Relaxed structures from a DFT study of interstitial H near the interface of SiO2 on the polar faces of Al0.25Ga0.75N

They can include metastable forms and reference structures, such as a clean host or a free molecule. Learned potentials proposed many of the starting structures, and made any amorphous part.

A periodic cell (Al20Ga59H7N75O73Si33, charge +1), relaxed in r2SCAN:
267
Lattice="11.4786 0 0 -0.4415 11.4701 0 0.8757 -0.6175 24.9292" pbc="T T T"
N 2.305 8.821 0.437
N 8.506 7.156 0.482
N 4.639 11.041 0.578
N 9.415 4.142 0.684
N 6.252 4.878 0.741
N 3.302 5.704 0.719
N 0.167 6.432 0.701
N 5.438 7.909 0.668
N 1.043 3.382 0.849
N 10.77 9.548 0.844
N 7.81 10.3 0.832
N 1.893 0.403 0.869
N 10.386 1.116 0.928
N 7.24 1.898 0.851
N 4.143 2.684 0.954
Ga 8.041 5.391 1.245
Ga 10.301 7.698 1.224
Ga 4.105 9.267 1.173
Ga 6.825 0.072 1.296
Ga 3.76 0.833 1.282
Ga 11.162 4.689 1.333
Ga 1.926 7.017 1.256
Ga 7.233 8.495 1.289
Al 1.066 10.053 1.272
Ga 9.027 2.379 1.395
Ga 2.793 3.965 1.42
Al 5.031 6.156 1.363
Al 9.502 10.838 1.429
Al 0.604 1.645 1.451
Ga 5.923 3.157 1.49
N 8.045 5.441 3.241
N 10.288 7.718 3.211
N 7.174 8.473 3.248
N 4.122 9.187 3.184
N 1.12 9.983 3.203
N 6.821 0.082 3.26
N 3.757 0.832 3.291
N 0.641 1.638 3.324
N 8.985 2.399 3.345
N 11.18 4.684 3.285
N 5.018 6.199 3.269
N 1.981 7.007 3.252
N 9.465 10.785 3.307
N 5.918 3.193 3.409
N 2.817 3.988 3.361
Al 5.445 7.96 3.849
Ga 4.636 10.97 3.77
Ga 1.968 0.326 3.856
Ga 10.331 1.116 3.915
Ga 4.133 2.646 3.922
Ga 1.037 3.434 3.942
Ga 9.401 4.204 3.919
Al 6.332 4.964 3.914
Al 3.272 5.746 3.894
Ga 0.172 6.478 3.867
Ga 8.53 7.214 3.886
Al 2.397 8.752 3.867
Ga 10.8 9.495 3.86
Ga 7.685 10.258 3.899
Ga 7.221 1.865 3.951
N 1.931 0.36 5.829
N 6.34 4.96 5.816
N 3.24 5.79 5.804
N 0.193 6.456 5.848
N 8.542 7.246 5.846
N 5.449 7.974 5.77
N 2.42 8.752 5.807
N 10.795 9.523 5.816
N 4.701 10.844 5.778
H 3.747 11.201 5.801
N 10.298 1.11 5.857
N 7.177 1.834 5.895
N 4.11 2.727 5.878
N 0.994 3.452 5.883
N 9.445 4.212 5.872
N 7.623 10.305 5.866
Al 1.923 7 6.421
Al 6.794 0.093 6.487
Ga 0.55 1.648 6.483
Ga 8.97 2.404 6.457
Ga 5.916 3.195 6.506
Ga 2.755 4.045 6.466
Al 11.178 4.709 6.457
Ga 8.092 5.468 6.519
Ga 5.032 6.22 6.512
Ga 10.316 7.75 6.464
Ga 7.195 8.496 6.497
Al 4.171 9.135 6.465
Ga 1.067 10.033 6.481
Ga 9.435 10.774 6.452
Ga 3.397 1.201 6.665
N 11.187 4.678 8.342
N 1.934 6.975 8.321
N 6.751 0.115 8.373
N 0.651 1.586 8.424
N 8.974 2.389 8.377
N 2.813 3.936 8.4
N 10.287 7.784 8.412
N 4.182 9.233 8.366
N 1.077 10.111 8.441
N 9.442 10.774 8.388
N 3.655 0.93 8.496
N 5.868 3.237 8.457
N 8.042 5.453 8.473
N 5.065 6.25 8.508
N 7.139 8.486 8.463
Ga 2.38 8.764 8.943
Ga 10.301 1.107 8.992
Ga 7.209 1.916 9.042
Al 4.131 2.733 9.01
Ga 9.42 4.173 9.027
Ga 0.125 6.475 8.956
Ga 7.663 10.285 9.011
Ga 4.565 11.044 9.035
Al 1.932 0.373 9.117
Ga 1.028 3.406 9.057
Ga 3.273 5.709 9.056
Ga 8.526 7.248 9.113
Ga 10.78 9.546 9.099
Al 6.332 4.964 9.152
Al 5.433 8.011 9.168
N 4.088 2.756 10.826
N 10.304 1.128 10.892
N 9.436 4.11 10.936
N 0.158 6.5 10.877
N 2.363 8.697 10.874
N 7.698 10.3 10.925
N 1.997 0.405 11.04
N 7.254 1.923 10.988
N 0.995 3.319 10.996
N 3.202 5.737 11.036
N 4.528 11.039 11.013
N 6.323 4.942 11.109
N 8.543 7.254 11.051
N 10.835 9.594 11.095
Al 1.874 6.966 11.231
N 5.347 8.09 11.153
Ga 6.797 0.118 11.533
Ga 11.197 4.684 11.534
Ga 3.818 1.024 11.565
Al 0.548 1.554 11.592
Al 9.023 2.378 11.573
Ga 5.83 3.097 11.615
Ga 1.186 10.062 11.626
Ga 9.435 10.842 11.571
Ga 2.74 3.914 11.69
Ga 8.169 5.419 11.674
Ga 7.225 8.548 11.697
Al 3.947 9.349 11.672
Ga 4.98 6.224 11.819
Ga 10.334 7.751 11.76
O 5.062 1.951 13.044
O 2.666 9.78 13.117
O 11.707 0.956 13.2
H 2.776 3.803 13.206
O 6.935 -0.077 13.299
O 9.303 2.133 13.263
O 11.405 5.152 13.269
H 10.545 7.865 13.273
O 8.711 5.261 13.38
O 7.534 8.91 13.463
O 4.986 6.018 13.637
O 9.083 11.038 13.74
Si 10.289 1.086 13.982
Si 7.498 10.403 14.055
Si 10.098 5.241 14.2
O 3.266 7.695 14.572
Si 5.201 2.264 14.659
Si 3.005 9.28 14.687
O 6.385 3.402 14.754
O 4.404 10.032 14.905
Si 4.129 6.361 14.964
O 3.728 2.721 15.145
O 10.16 3.996 15.219
O 10.107 6.553 15.182
O 2.988 5.235 15.257
O 10.617 1.456 15.515
O 5.605 1.009 15.576
O 6.921 10.473 15.574
O 1.152 3.232 15.691
Si 2.685 3.748 15.834
O 1.9 9.541 15.832
O 7.754 5.593 15.877
Si 5.371 10.907 15.867
Si 11.065 2.954 16.027
Si 7.119 4.08 16.052
O 5.028 6.612 16.329
Si 8.948 6.67 16.289
O 8.642 8.268 16.518
O 10.931 9.652 16.646
O 8.126 3.016 16.736
O 5.905 4.288 17.112
Si 0.974 9.387 17.175
O 2.976 3.769 17.401
Si 9.482 9.392 17.351
O 4.87 10.553 17.351
O 10.613 3.073 17.587
O 8.627 10.747 17.626
Si 5.576 5.78 17.652
O 9.46 6.174 17.745
O 1.08 7.923 17.909
Si 9.053 2.971 18.079
O 1.442 10.525 18.252
O 6.909 6.289 18.476
O 4.379 5.642 18.719
Si 3.131 4.604 18.754
O 9.887 8.908 18.85
Si 5.371 -0.466 18.905
O 8.869 1.59 18.875
Si 8.414 5.782 18.922
Si 8.476 0.036 18.956
O 1.822 5.529 18.979
O 4.492 0.886 19.119
O 8.554 4.168 19.068
O 6.902 -0.085 19.154
Si 1.38 7.055 19.274
Si 1.69 -0.375 19.774
O 3.408 3.433 19.822
O 4.452 9.718 19.792
O 2.104 1.176 19.973
O 2.598 7.806 20.024
Si 3.589 1.851 20.082
Si 9.957 9.838 20.188
O 11.195 10.866 20.198
O 8.889 6.5 20.286
O 11.569 6.881 20.261
O 8.66 10.781 20.268
Si 3.27 9.101 20.718
O 2.154 10.267 20.828
Si 10.182 7.119 21.046
O 10.041 8.711 21.326
O 4.342 1.882 21.511
O 5.808 -0.265 22.065
O 3.652 8.656 22.244
Si 5.264 1.146 22.587
O 10.118 6.438 22.552
O 6.165 8.615 23.141
O 5.355 4.154 23.24
O 1.555 7.303 23.237
O 11.497 4.253 23.282
O 2.76 4.688 23.344
O 6.464 1.916 23.371
O 10.205 1.893 23.388
O 8.797 4.09 23.382
O 7.413 6.226 23.381
O 1.568 0.876 23.503
O 4.695 6.586 23.528
Si 2.7 8.369 23.54
Ga 6.038 10.353 23.493
O 8.744 8.302 23.566
O 10.364 10.328 23.61
O 7.782 10.885 23.574
O 4.157 0.624 23.74
Ga 7.034 3.701 23.713
Ga 1.196 5.561 23.666
Si 8.972 6.715 23.664
O 2.004 9.85 23.682
Si 10.223 3.442 23.791
Si 4.213 5.057 23.84
Si 6.167 7.211 23.816
Ga 11.299 0.574 23.867
Si 2.733 -0.068 24.03
Si 8.891 9.83 23.986
H 8.08 1.27 24.754
H 1.946 2.755 24.752
H 11.592 9.024 24.752
H 5.112 2.116 24.868

A periodic cell (Al20Ga59H7N75O73Si33, charge +1), relaxed in r2SCAN:
267
Lattice="11.4786 0 0 -0.4415 11.4701 0 0.8757 -0.6175 24.9292" pbc="T T T"
N 2.309 8.813 0.437
N 8.502 7.107 0.468
N 4.568 11.032 0.535
N 5.393 7.897 0.638
N 9.411 4.135 0.674
N 6.239 4.882 0.742
N 3.29 5.701 0.71
N 0.163 6.42 0.694
N 1.867 0.403 0.842
N 7.232 1.932 0.829
N 1.049 3.388 0.835
N 10.801 9.496 0.794
N 10.403 1.18 0.896
N 4.133 2.677 0.943
N 7.766 10.278 0.95
Ga 6.709 0.141 1.208
Ga 10.297 7.671 1.233
Ga 7.188 8.372 1.217
Ga 4.087 9.271 1.21
Al 9.597 10.867 1.245
Ga 3.719 0.836 1.301
Ga 11.162 4.679 1.336
Ga 8.034 5.361 1.265
Ga 1.918 7.012 1.264
Al 1.076 10.043 1.27
Ga 9.021 2.387 1.409
Ga 2.792 3.963 1.427
Al 5.006 6.149 1.37
Al 0.615 1.663 1.456
Ga 5.9 3.168 1.502
Ga 7.714 10.272 3.129
N 6.763 0.098 3.217
N 8.039 5.434 3.248
N 10.274 7.709 3.207
N 7.16 8.435 3.188
N 4.12 9.214 3.212
N 1.115 9.973 3.187
N 9.528 10.804 3.179
N 3.736 0.839 3.274
N 0.641 1.639 3.316
N 8.979 2.388 3.345
N 11.173 4.678 3.281
N 5.012 6.211 3.272
N 1.976 7.004 3.251
N 5.916 3.191 3.411
N 2.816 3.988 3.358
Ga 10.795 9.489 3.844
Ga 1.958 0.317 3.879
Ga 10.337 1.113 3.913
Ga 4.125 2.641 3.949
Ga 9.399 4.196 3.933
Al 6.322 4.964 3.927
Al 3.265 5.74 3.911
Ga 0.169 6.47 3.879
Ga 8.524 7.208 3.9
Al 5.429 7.979 3.868
Al 2.39 8.75 3.881
Ga 4.586 11.007 3.912
Ga 7.218 1.858 3.967
Ga 1.039 3.429 3.952
H 7.496 10.275 5.092
N 1.938 0.334 5.821
N 10.318 1.099 5.848
N 6.326 4.971 5.82
N 3.233 5.754 5.811
N 0.184 6.45 5.849
N 5.424 8.026 5.781
N 2.411 8.737 5.807
N 10.772 9.513 5.795
N 7.189 1.828 5.903
N 4.115 2.644 5.886
N 0.995 3.441 5.88
N 9.444 4.205 5.876
N 8.52 7.246 5.851
N 4.607 11.008 5.881
N 7.608 10.309 6.097
Al 1.929 6.981 6.428
Ga 3.693 0.839 6.488
Ga 0.619 1.62 6.478
Ga 8.983 2.388 6.467
Ga 5.895 3.188 6.499
Ga 2.781 3.956 6.466
Al 11.185 4.694 6.464
Ga 8.083 5.452 6.529
Ga 5.006 6.239 6.515
Ga 10.306 7.743 6.469
Al 4.145 9.254 6.465
Ga 1.061 10.026 6.462
Ga 9.478 10.787 6.491
Al 6.719 0.128 6.566
Ga 7.161 8.445 6.57
N 11.185 4.67 8.345
N 1.93 6.963 8.325
N 6.749 0.119 8.436
N 3.67 0.885 8.44
N 0.648 1.576 8.419
N 8.977 2.381 8.383
N 2.811 3.919 8.398
N 10.279 7.775 8.414
N 4.181 9.234 8.378
N 1.067 10.093 8.426
N 9.445 10.768 8.412
N 5.866 3.229 8.45
N 8.038 5.445 8.479
N 5.059 6.249 8.507
N 7.133 8.473 8.509
Ga 2.38 8.758 8.936
Ga 10.312 1.106 9.003
Al 4.116 2.676 8.957
Ga 1.032 3.391 9.05
Ga 9.42 4.164 9.034
Ga 3.27 5.686 9.047
Ga 0.122 6.465 8.957
Ga 7.66 10.284 9.04
Al 1.956 0.37 9.065
Ga 7.209 1.923 9.061
Al 6.319 4.954 9.15
Ga 8.525 7.234 9.137
Ga 10.785 9.537 9.108
Ga 4.547 11.043 9.068
Al 5.415 8.007 9.185
N 4.087 2.731 10.791
N 10.301 1.123 10.901
N 9.433 4.106 10.942
N 0.155 6.493 10.878
N 2.362 8.689 10.871
N 7.697 10.295 10.949
N 1.993 0.394 11.013
N 7.256 1.925 11.004
N 0.992 3.311 10.993
N 3.201 5.725 11.03
N 4.529 11.028 11.047
N 6.314 4.937 11.109
N 8.542 7.245 11.072
N 10.832 9.583 11.1
Al 1.874 6.957 11.217
N 5.341 8.083 11.167
Ga 6.794 0.119 11.548
Ga 3.804 1.012 11.543
Ga 11.198 4.675 11.536
Al 0.553 1.543 11.584
Al 9.024 2.375 11.585
Ga 5.816 3.089 11.602
Ga 1.184 10.058 11.611
Ga 9.438 10.836 11.576
Ga 2.747 3.894 11.668
Ga 8.16 5.408 11.681
Ga 7.22 8.541 11.713
Al 3.94 9.34 11.684
Ga 4.972 6.218 11.82
Ga 10.337 7.742 11.77
O 5.057 1.975 13.046
O 2.651 9.77 13.121
O 11.717 0.951 13.2
H 2.795 3.783 13.186
O 6.949 -0.057 13.316
O 9.316 2.135 13.274
O 11.387 5.146 13.273
H 10.554 7.86 13.281
O 8.691 5.248 13.394
O 7.528 8.915 13.479
O 4.975 6.043 13.643
O 9.092 11.037 13.756
Si 10.302 1.084 13.985
Si 7.503 10.411 14.065
Si 10.082 5.239 14.204
O 3.251 7.71 14.61
Si 5.196 2.281 14.658
Si 2.993 9.295 14.693
O 6.375 3.422 14.769
O 4.393 10.051 14.902
Si 4.119 6.373 14.971
O 3.724 2.729 15.158
O 10.151 4.005 15.238
O 10.091 6.56 15.181
O 2.979 5.243 15.255
O 10.625 1.46 15.521
O 5.606 1.025 15.575
O 6.917 10.479 15.584
O 1.147 3.241 15.698
Si 2.679 3.759 15.835
O 1.891 9.575 15.842
O 7.739 5.609 15.894
Si 5.367 10.922 15.859
Si 11.061 2.96 16.032
Si 7.108 4.093 16.065
O 5.019 6.616 16.339
Si 8.939 6.683 16.292
O 8.635 8.282 16.53
O 10.917 9.673 16.66
O 8.119 3.032 16.75
O 5.9 4.296 17.134
Si 0.963 9.414 17.179
O 4.862 10.57 17.346
O 2.962 3.793 17.405
Si 9.469 9.408 17.363
O 10.61 3.077 17.596
O 8.612 10.761 17.643
Si 5.564 5.79 17.663
O 9.452 6.193 17.751
O 1.075 7.949 17.913
Si 9.051 2.989 18.087
O 1.417 10.549 18.269
O 6.896 6.301 18.49
O 4.366 5.659 18.731
Si 3.113 4.626 18.758
Si 5.355 -0.44 18.894
O 8.863 1.61 18.889
Si 8.405 5.8 18.924
O 9.874 8.931 18.868
Si 8.457 0.06 18.963
O 1.804 5.552 18.988
O 4.464 0.907 19.104
O 8.558 4.188 19.08
O 6.882 -0.051 19.158
Si 1.371 7.083 19.276
Si 1.674 -0.357 19.793
O 3.377 3.453 19.827
O 4.439 9.747 19.788
O 2.091 1.192 19.998
O 2.596 7.823 20.029
Si 3.575 1.872 20.077
Si 9.934 9.864 20.201
O 11.18 10.884 20.233
O 8.876 6.53 20.287
O 11.558 6.936 20.266
O 8.637 10.807 20.282
Si 3.265 9.121 20.715
O 2.14 10.278 20.84
Si 10.165 7.157 21.042
O 10.001 8.746 21.357
O 4.358 1.906 21.492
O 5.817 -0.246 22.046
O 3.665 8.678 22.241
O 10.108 6.46 22.542
Si 5.262 1.161 22.573
O 6.18 8.595 23.094
O 5.35 4.167 23.232
O 1.574 7.29 23.226
O 10.168 1.911 23.347
O 11.483 4.262 23.268
O 2.747 4.659 23.34
O 1.549 0.841 23.433
O 6.463 1.927 23.364
O 8.79 4.134 23.391
O 7.387 6.221 23.362
O 4.654 6.587 23.501
Si 2.715 8.36 23.536
Ga 5.957 10.317 23.47
O 4.138 0.627 23.706
Ga 7.022 3.712 23.718
Ga 1.196 5.554 23.663
Si 8.956 6.665 23.655
O 8.732 8.276 23.652
O 2.002 9.835 23.673
O 7.712 10.846 23.682
Si 10.212 3.455 23.785
Si 4.194 5.049 23.835
Si 6.13 7.199 23.785
O 10.313 10.342 23.82
Ga 11.29 0.627 23.853
Si 2.719 -0.076 24.003
Si 8.831 9.801 24.068
H 8.079 1.338 24.733
H 1.959 2.773 24.739
H 11.683 8.899 24.7
H 5.103 2.107 24.859

A periodic cell (Al20Ga59H7N75O73Si33, charge +1), relaxed in r2SCAN:
267
Lattice="11.4786 0 0 -0.4415 11.4701 0 0.8757 -0.6175 24.9292" pbc="T T T"
N 2.284 8.827 0.435
N 8.488 7.15 0.484
N 4.561 11.024 0.533
N 9.402 4.146 0.685
N 6.234 4.891 0.741
N 3.286 5.71 0.715
N 0.15 6.439 0.688
N 5.416 7.927 0.654
N 1.868 0.409 0.844
N 1.026 3.387 0.838
N 10.746 9.553 0.827
Ga 6.804 0.089 0.874
N 10.37 1.114 0.905
N 7.227 1.939 0.865
N 4.122 2.687 0.932
N 7.816 10.285 0.854
Ga 10.287 7.699 1.229
Ga 4.075 9.266 1.204
Ga 3.721 0.844 1.285
Ga 11.154 4.696 1.335
Ga 8.027 5.389 1.261
Ga 1.906 7.019 1.261
Ga 7.215 8.477 1.298
Al 1.045 10.059 1.269
Al 0.589 1.65 1.444
Ga 9.035 2.388 1.41
Ga 2.776 3.968 1.422
Al 5.009 6.169 1.369
Al 9.502 10.847 1.443
Ga 5.881 3.182 1.502
N 8.036 5.438 3.245
N 1.969 7.006 3.247
N 10.276 7.717 3.207
N 7.163 8.457 3.243
N 4.096 9.206 3.2
N 1.107 9.981 3.187
N 3.705 0.862 3.257
N 0.62 1.645 3.308
N 9.001 2.415 3.343
N 11.178 4.691 3.279
N 5.003 6.225 3.269
N 9.478 10.791 3.305
N 6.785 0.093 3.436
N 5.894 3.228 3.406
N 2.809 3.993 3.353
Ga 1.93 0.329 3.877
Ga 10.334 1.123 3.948
Ga 9.412 4.223 3.935
Al 6.314 4.995 3.929
Al 3.26 5.746 3.909
Ga 0.167 6.478 3.881
Ga 8.527 7.201 3.902
Al 5.424 7.983 3.874
Al 2.37 8.745 3.881
Ga 10.806 9.487 3.872
Ga 7.748 10.192 3.888
Ga 4.467 10.988 3.884
Ga 7.242 1.989 3.96
Ga 4.113 2.654 3.954
Ga 1.033 3.434 3.95
H 6.77 0.059 4.458
N 1.942 0.341 5.818
N 6.328 4.977 5.819
N 3.236 5.758 5.808
N 0.19 6.453 5.849
N 8.529 7.248 5.849
N 5.418 8.03 5.778
N 2.409 8.741 5.803
N 10.782 9.512 5.813
N 10.324 1.113 5.871
N 7.196 1.842 5.898
N 4.118 2.649 5.885
N 0.998 3.444 5.877
N 9.447 4.216 5.876
N 7.627 10.312 5.858
N 4.605 11.011 5.866
Al 1.932 6.985 6.428
Al 6.771 0.091 6.544
Ga 3.702 0.842 6.488
Ga 0.624 1.624 6.487
Ga 8.989 2.401 6.474
Ga 5.899 3.192 6.503
Ga 2.784 3.962 6.465
Al 11.19 4.699 6.465
Ga 8.084 5.465 6.53
Ga 5.011 6.25 6.515
Ga 10.31 7.744 6.473
Ga 7.18 8.508 6.508
Al 4.145 9.257 6.46
Ga 1.063 10.033 6.468
Ga 9.438 10.78 6.462
N 11.192 4.671 8.345
N 1.937 6.965 8.324
N 6.767 0.109 8.41
N 3.68 0.888 8.437
N 0.658 1.578 8.424
N 8.984 2.386 8.387
N 2.818 3.922 8.396
N 10.286 7.775 8.415
N 4.185 9.237 8.371
N 1.076 10.098 8.428
N 9.446 10.769 8.393
N 5.872 3.229 8.45
N 8.042 5.447 8.477
N 5.066 6.25 8.504
N 7.141 8.485 8.468
Ga 2.387 8.76 8.936
Ga 10.318 1.103 8.992
Ga 7.217 1.919 9.05
Al 4.122 2.678 8.956
Ga 9.426 4.169 9.034
Ga 3.277 5.689 9.046
Ga 0.129 6.467 8.958
Ga 7.673 10.279 9.029
Al 1.966 0.372 9.066
Ga 1.039 3.394 9.051
Al 6.327 4.955 9.147
Ga 8.524 7.243 9.119
Ga 10.788 9.541 9.095
Ga 4.56 11.044 9.054
Al 5.428 8.012 9.165
N 4.094 2.731 10.789
N 10.309 1.12 10.892
N 9.442 4.105 10.941
N 0.163 6.492 10.879
N 2.37 8.689 10.869
N 7.705 10.293 10.939
N 2.004 0.394 11.012
N 7.263 1.92 10.993
N 1.001 3.311 10.992
N 3.209 5.725 11.028
N 4.54 11.027 11.034
N 6.324 4.935 11.104
N 8.545 7.247 11.056
N 10.839 9.583 11.09
Al 1.882 6.956 11.217
N 5.351 8.083 11.153
Ga 6.803 0.115 11.542
Ga 3.816 1.01 11.541
Ga 11.207 4.674 11.535
Al 0.56 1.541 11.577
Al 9.031 2.372 11.576
Ga 5.826 3.087 11.596
Ga 1.191 10.058 11.602
Ga 9.445 10.834 11.568
Ga 2.756 3.894 11.667
Ga 8.17 5.41 11.675
Ga 7.226 8.541 11.705
Al 3.952 9.339 11.676
Ga 4.982 6.217 11.81
Ga 10.34 7.743 11.759
O 5.068 1.965 13.04
O 2.675 9.767 13.118
O 11.723 0.945 13.191
H 2.806 3.784 13.185
O 6.954 -0.063 13.311
O 9.321 2.129 13.265
O 11.404 5.138 13.272
H 10.546 7.858 13.272
O 8.708 5.257 13.387
O 7.531 8.911 13.473
O 4.993 6.028 13.633
O 9.098 11.031 13.748
Si 10.308 1.078 13.976
Si 7.51 10.406 14.06
Si 10.097 5.233 14.2
O 3.273 7.697 14.595
Si 5.208 2.269 14.653
Si 3.013 9.281 14.688
O 6.39 3.407 14.763
O 4.411 10.035 14.911
Si 4.14 6.361 14.961
O 3.736 2.72 15.15
O 10.159 3.994 15.229
O 10.113 6.547 15.184
O 2.997 5.235 15.25
O 10.636 1.451 15.511
O 5.612 1.014 15.574
O 6.931 10.476 15.582
O 1.158 3.236 15.69
Si 2.691 3.751 15.827
O 1.909 9.549 15.838
O 7.763 5.587 15.893
Si 5.38 10.914 15.864
Si 11.073 2.95 16.023
Si 7.126 4.073 16.061
O 5.043 6.603 16.327
Si 8.958 6.665 16.293
O 8.651 8.264 16.525
O 8.131 3.004 16.745
O 10.938 9.653 16.659
O 5.918 4.281 17.129
Si 0.985 9.398 17.179
O 2.976 3.782 17.397
Si 9.488 9.388 17.358
O 4.878 10.565 17.354
O 10.622 3.061 17.588
O 8.633 10.742 17.641
Si 5.588 5.778 17.652
O 9.472 6.176 17.753
O 1.099 7.942 17.932
Si 9.064 2.964 18.082
O 1.447 10.543 18.255
O 6.918 6.287 18.484
Si 3.137 4.617 18.747
O 4.387 5.653 18.718
Si 5.376 -0.458 18.905
O 8.88 1.587 18.889
Si 8.423 5.777 18.922
O 9.891 8.905 18.86
Si 8.481 0.034 18.966
O 1.832 5.542 18.986
O 4.494 0.891 19.129
O 8.568 4.164 19.071
O 6.906 -0.082 19.167
Si 1.389 7.065 19.29
Si 1.69 -0.362 19.775
O 3.409 3.445 19.816
O 4.454 9.726 19.797
O 2.102 1.19 19.978
Si 3.588 1.865 20.077
O 2.6 7.809 20.067
Si 9.961 9.835 20.195
O 11.197 10.867 20.205
O 8.893 6.492 20.294
O 11.575 6.881 20.272
O 8.661 10.777 20.284
Si 3.271 9.119 20.726
O 2.156 10.285 20.833
Si 10.184 7.116 21.048
O 10.042 8.707 21.334
O 4.34 1.911 21.51
O 5.835 -0.224 22.01
O 3.663 8.713 22.272
Si 5.264 1.168 22.574
O 10.117 6.435 22.558
O 6.199 8.569 23.053
O 5.338 4.166 23.233
O 1.561 7.296 23.212
O 11.491 4.242 23.279
O 2.743 4.681 23.342
O 6.457 1.932 23.376
O 10.159 1.899 23.396
O 8.789 4.118 23.391
O 7.395 6.207 23.386
Ga 5.888 10.269 23.409
O 1.548 0.876 23.474
O 4.67 6.594 23.524
Si 2.682 8.376 23.545
O 10.276 10.375 23.531
O 8.729 8.279 23.564
O 4.149 0.586 23.697
Ga 7.017 3.734 23.715
Ga 1.182 5.561 23.658
Si 8.96 6.682 23.665
O 1.955 9.845 23.676
Si 10.21 3.45 23.797
Si 4.191 5.06 23.841
Si 6.15 7.199 23.803
O 7.648 10.821 23.764
Ga 11.282 0.591 23.852
Si 2.709 -0.071 24.009
Si 8.875 9.793 23.992
H 1.933 2.77 24.741
H 11.582 9.017 24.734
H 8.092 1.43 24.772
H 5.101 2.126 24.849
